Relaxed surfaces of SiGeLiPd4 (P4/mmm)

Miller indices refer to the conventional cell with roughly a = 4.0 Å, c = 6.1 Å. A slab's termination, or an adsorbate's site, needn't be the most stable one. Unless it was free, the lattice is the bulk crystal's, which may come from another functional.

A (001) slab with O added as an adsorbate (4 Ge, 4 Li, 1 O, 16 Pd and 4 Si atoms), relaxed in RPBE with the first 20 atoms held:
29
Lattice="5.7119 0 0 0 5.7119 0 0 0 27.2917" pbc="T T F"
Li 0 0 5.79
Ge 2.856 0 6.22
Pd 1.419 1.446 7.701
Pd 4.293 1.446 7.701
Pd 1.419 4.266 7.701
Pd 4.293 4.266 7.701
Si 0 0 9.085
Si 2.856 2.856 9.125
Pd 1.42 1.427 10.624
Pd 4.291 1.427 10.624
Pd 1.42 4.285 10.624
Pd 4.291 4.285 10.624
Li 0 0 12.409
Ge 2.856 0 12.363
Ge 0 2.856 12.428
Li 2.856 2.856 12.383
Pd 1.436 1.429 14.168
Pd 4.276 1.429 14.168
Pd 1.436 4.283 14.168
Pd 4.276 4.283 14.168
Si 5.691 0 15.684
Si 2.884 2.856 15.687
Pd 1.478 1.405 17.035
Pd 1.478 4.307 17.035
Pd 4.298 1.43 17.118
Pd 4.298 4.282 17.118
Ge 0.074 2.856 18.567
Li 2.611 2.856 19.629
O 0.845 2.856 20.113

A (001) slab with O added as an adsorbate (4 Ge, 4 Li, 1 O, 16 Pd and 4 Si atoms), relaxed in RPBE with the first 20 atoms held:
29
Lattice="5.7119 0 0 0 5.7119 0 0 0 27.2917" pbc="T T F"
Li 0 0 5.79
Ge 2.856 0 6.22
Pd 1.419 1.446 7.701
Pd 4.293 1.446 7.701
Pd 1.419 4.266 7.701
Pd 4.293 4.266 7.701
Si 0 0 9.085
Si 2.856 2.856 9.125
Pd 1.42 1.427 10.624
Pd 4.291 1.427 10.624
Pd 1.42 4.285 10.624
Pd 4.291 4.285 10.624
Li 0 0 12.409
Ge 2.856 0 12.363
Ge 0 2.856 12.428
Li 2.856 2.856 12.383
Pd 1.436 1.429 14.168
Pd 4.276 1.429 14.168
Pd 1.436 4.283 14.168
Pd 4.276 4.283 14.168
Si 2.856 2.856 15.686
Si 0 5.711 15.689
Pd 1.454 1.416 17.081
Pd 4.258 1.416 17.081
Pd 1.454 4.293 17.082
Pd 4.258 4.293 17.082
Ge 0 2.854 18.548
Li 2.856 2.85 19.59
O 0 2.85 20.257

A (001) slab with CO added as an adsorbate (1 C, 4 Ge, 4 Li, 1 O, 16 Pd and 4 Si atoms), relaxed in RPBE with the first 20 atoms held:
30
Lattice="5.7119 0 0 0 5.7119 0 0 0 27.2917" pbc="T T F"
Li 0 0 5.79
Ge 2.856 0 6.22
Pd 1.419 1.446 7.701
Pd 4.293 1.446 7.701
Pd 1.419 4.266 7.701
Pd 4.293 4.266 7.701
Si 0 0 9.085
Si 2.856 2.856 9.125
Pd 1.42 1.427 10.624
Pd 4.291 1.427 10.624
Pd 1.42 4.285 10.624
Pd 4.291 4.285 10.624
Li 0 0 12.409
Ge 2.856 0 12.363
Ge 0 2.856 12.428
Li 2.856 2.856 12.383
Pd 1.436 1.429 14.168
Pd 4.276 1.429 14.168
Pd 1.436 4.283 14.168
Pd 4.276 4.283 14.168
Si 0 5.683 15.648
Si 2.856 2.881 15.658
Pd 1.44 1.423 17.102
Pd 4.272 1.423 17.103
Pd 1.462 4.327 17.203
Pd 4.251 4.327 17.203
C 2.858 0.045 18.271
Ge 0.001 2.859 18.673
Li 2.856 2.266 19.327
O 2.856 0.211 19.485

A (001) slab with CO added as an adsorbate (1 C, 4 Ge, 4 Li, 1 O, 16 Pd and 4 Si atoms), relaxed in RPBE with the first 20 atoms held:
30
Lattice="5.7119 0 0 0 5.7119 0 0 0 27.2917" pbc="T T F"
Li 0 0 5.79
Ge 2.856 0 6.22
Pd 1.419 1.446 7.701
Pd 4.293 1.446 7.701
Pd 1.419 4.266 7.701
Pd 4.293 4.266 7.701
Si 0 0 9.085
Si 2.856 2.856 9.125
Pd 1.42 1.427 10.624
Pd 4.291 1.427 10.624
Pd 1.42 4.285 10.624
Pd 4.291 4.285 10.624
Li 0 0 12.409
Ge 2.856 0 12.363
Ge 0 2.856 12.428
Li 2.856 2.856 12.383
Pd 1.436 1.429 14.168
Pd 4.276 1.429 14.168
Pd 1.436 4.283 14.168
Pd 4.276 4.283 14.168
Si 0 0 15.64
Si 2.856 2.856 15.658
Pd 1.449 1.404 17.143
Pd 4.262 1.404 17.143
Pd 1.449 4.308 17.143
Pd 4.262 4.308 17.143
C 2.856 0 18.288
Ge 0 2.856 18.664
Li 2.856 2.856 19.182
O 2.856 0 19.499

A (001) slab with CO added as an adsorbate (1 C, 4 Ge, 4 Li, 1 O, 16 Pd and 4 Si atoms), relaxed in RPBE with the first 20 atoms held:
30
Lattice="5.7119 0 0 0 5.7119 0 0 0 27.2917" pbc="T T F"
Li 0 0 5.79
Ge 2.856 0 6.22
Pd 1.419 1.446 7.701
Pd 4.293 1.446 7.701
Pd 1.419 4.266 7.701
Pd 4.293 4.266 7.701
Si 0 0 9.085
Si 2.856 2.856 9.125
Pd 1.42 1.427 10.624
Pd 4.291 1.427 10.624
Pd 1.42 4.285 10.624
Pd 4.291 4.285 10.624
Li 0 0 12.409
Ge 2.856 0 12.363
Ge 0 2.856 12.428
Li 2.856 2.856 12.383
Pd 1.436 1.429 14.168
Pd 4.276 1.429 14.168
Pd 1.436 4.283 14.168
Pd 4.276 4.283 14.168
Si 0.001 0 15.668
Si 2.857 2.856 15.701
Pd 1.44 1.412 17.088
Pd 4.276 1.412 17.088
Pd 1.44 4.3 17.088
Pd 4.276 4.3 17.088
Ge 0.003 2.856 18.567
Li 2.857 2.856 19.096
C 2.795 2.856 21.269
O 2.752 2.856 22.411

A (001) slab (4 Ge, 4 Li, 16 Pd and 4 Si atoms), relaxed in RPBE with the first 20 atoms held:
28
Lattice="5.7119 0 0 0 5.7119 0 0 0 27.2917" pbc="T T F"
Li 0 0 5.79
Ge 2.856 0 6.22
Pd 1.419 1.446 7.701
Pd 4.293 1.446 7.701
Pd 1.419 4.266 7.701
Pd 4.293 4.266 7.701
Si 0 0 9.085
Si 2.856 2.856 9.125
Pd 1.42 1.427 10.624
Pd 4.291 1.427 10.624
Pd 1.42 4.285 10.624
Pd 4.291 4.285 10.624
Li 0 0 12.409
Ge 2.856 0 12.363
Ge 0 2.856 12.428
Li 2.856 2.856 12.383
Pd 1.436 1.429 14.168
Pd 4.276 1.429 14.168
Pd 1.436 4.283 14.168
Pd 4.276 4.283 14.168
Si 0 0.008 15.664
Si 2.856 2.862 15.705
Pd 1.435 1.423 17.094
Pd 4.278 1.423 17.094
Pd 1.437 4.314 17.089
Pd 4.276 4.314 17.089
Ge 0.001 2.871 18.581
Li 2.856 2.87 19.002
